Relaxed structures from a DFT study of C on N's site next to interstitial H in Si2N2O (Cmc21)

They can include metastable forms, forms that only their symmetry keeps from distorting, and reference structures, such as a clean host or a free molecule. Many lattices were held, and may come from another functional. Learned potentials proposed many of the starting structures, and made any amorphous part.

A supercell with the defect (1 C, 1 H, 63 N, 32 O and 64 Si atoms), relaxed in r2SCAN:
161
Lattice="4.4423 8.2515 -9.7118 -4.4423 -8.2515 -9.7118 -13.327 -2.7505 0" pbc="T T T"
N -1.962 -0.677 -18.665
Si -11.754 -3.576 -16.999
Si -10.46 -0.825 -16.995
Si -7.319 -0.836 -16.998
Si -1.568 -0.829 -16.997
O -13.324 -3.917 -16.763
O -8.891 -1.153 -16.739
N -11.393 -2.062 -16.248
N -6.391 -2.076 -16.244
N -2.496 -2.067 -16.242
N -6.934 0.664 -16.222
N -1.91 0.687 -16.245
Si -10.457 -4.672 -14.573
Si -7.311 -4.676 -14.569
Si -11.754 -1.916 -14.573
Si -6.016 -1.927 -14.571
Si -2.868 -1.922 -14.57
Si -10.454 0.828 -14.565
Si -7.312 0.817 -14.554
Si -1.566 0.83 -14.566
O -8.884 -4.349 -14.327
O -4.442 -1.604 -14.329
O -8.883 1.149 -14.312
O 0.003 1.159 -14.311
N -10.831 -6.183 -13.824
N -11.384 -3.426 -13.83
N -6.383 -3.437 -13.815
N -2.488 -3.428 -13.814
N -10.827 -0.68 -13.813
N -6.937 -0.691 -13.803
N -1.946 -0.678 -13.816
N -6.391 2.067 -13.804
N -2.498 2.069 -13.816
Si -11.753 -3.567 -12.158
Si -10.474 -6.325 -12.148
Si -7.319 -6.329 -12.14
Si -6.003 -3.582 -12.144
Si -2.856 -3.577 -12.141
Si -10.455 -0.826 -12.14
Si -7.309 -0.835 -12.133
Si -1.57 -0.827 -12.144
Si -6.018 1.922 -12.133
Si -2.872 1.92 -12.144
Si -1.573 4.666 -12.145
Si 1.573 4.672 -12.14
O -8.896 -6.645 -11.889
O -13.323 -3.897 -11.907
O -4.429 -3.898 -11.901
O -8.884 -1.152 -11.892
O -4.444 1.601 -11.893
O 0 4.344 -11.899
N -15.259 -7.568 -11.383
N -11.411 -7.584 -11.421
N -10.812 -4.794 -11.421
N -6.911 -4.831 -11.386
N -11.383 -2.065 -11.387
N -6.382 -2.077 -11.382
N -2.485 -2.071 -11.384
N -10.829 0.683 -11.384
N -6.939 0.677 -11.381
N -1.947 0.679 -11.387
N -6.394 3.434 -11.383
N -2.498 3.426 -11.388
N 1.936 6.181 -11.382
Si -10.399 -4.616 -9.752
Si -16.211 -10.165 -9.708
Si -11.772 -7.463 -9.74
Si -14.897 -7.417 -9.709
Si -6.036 -7.417 -9.705
Si -7.289 -4.647 -9.719
Si -11.757 -1.925 -9.714
Si -5.999 -1.92 -9.713
Si -2.86 -1.919 -9.714
Si -10.461 0.826 -9.711
Si -7.313 0.825 -9.71
Si -1.574 0.826 -9.715
Si -6.019 3.582 -9.712
Si -2.872 3.568 -9.715
Si -1.588 6.308 -9.719
Si 1.56 6.328 -9.71
O -13.323 -7.073 -9.45
O -4.461 -7.089 -9.459
O -8.837 -4.198 -9.541
O -4.43 -1.577 -9.477
O -8.887 1.144 -9.464
O -0.002 1.152 -9.472
O -4.444 3.9 -9.471
O -0.016 6.657 -9.47
H -9.64 -6.774 -9.341
N -11.432 -8.981 -8.974
N -15.274 -8.926 -8.957
C -10.578 -6.283 -9.025
N -6.99 -6.179 -8.952
N -11.383 -3.441 -8.962
N -6.334 -3.437 -8.958
N -2.498 -3.428 -8.955
N -10.834 -0.684 -8.956
N -6.934 -0.685 -8.959
N -1.935 -0.683 -8.957
N -6.392 2.072 -8.958
N -2.503 2.061 -8.959
N -6.943 4.828 -8.96
N -1.936 4.798 -8.961
N 1.941 4.821 -8.957
Si -7.298 -6.322 -7.257
Si -11.744 -3.583 -7.284
Si -5.993 -3.574 -7.281
Si -2.857 -3.574 -7.28
Si -10.455 -0.829 -7.285
Si -7.308 -0.829 -7.288
Si -1.565 -0.826 -7.284
Si -6.016 1.925 -7.287
Si -2.871 1.918 -7.285
Si -1.572 4.666 -7.285
Si 1.574 4.674 -7.283
Si -10.414 -6.345 -7.218
O -13.319 -3.897 -7.043
O -4.425 -3.899 -7.019
O -8.881 -1.152 -7.045
O -4.445 1.597 -7.041
O 0.002 4.35 -7.036
O -8.845 -6.653 -6.887
N -15.262 -7.566 -6.527
N -10.842 -4.827 -6.51
N -6.922 -4.809 -6.526
N -11.373 -2.074 -6.527
N -6.378 -2.067 -6.536
N -2.485 -2.067 -6.526
N -10.829 0.68 -6.53
N -6.941 0.682 -6.536
N -1.947 0.679 -6.528
N -6.382 3.436 -6.535
N -2.496 3.426 -6.529
Si -7.313 -4.672 -4.857
Si -11.756 -1.923 -4.856
Si -6.011 -1.927 -4.863
Si -2.865 -1.923 -4.855
Si -10.457 0.826 -4.858
Si -7.311 0.824 -4.863
Si -1.576 0.826 -4.855
Si -10.464 -4.672 -4.841
O -8.887 -4.348 -4.612
O -4.439 -1.603 -4.615
O -8.884 1.144 -4.615
O -0.003 1.15 -4.618
N -11.385 -3.428 -4.091
N -6.386 -3.433 -4.104
N -2.493 -3.431 -4.099
N -10.839 -0.678 -4.1
N -6.944 -0.691 -4.119
N -1.947 -0.68 -4.095
N -2.504 2.065 -4.1
Si -7.322 -0.846 -2.451
Si -11.763 -3.574 -2.421
Si -10.463 -0.831 -2.428
Si -1.581 -0.828 -2.422
O -13.336 -3.899 -2.175
O -8.893 -1.178 -2.198
N -11.398 -2.062 -1.669
N -6.392 -2.078 -1.682
N -1.962 0.678 -1.666
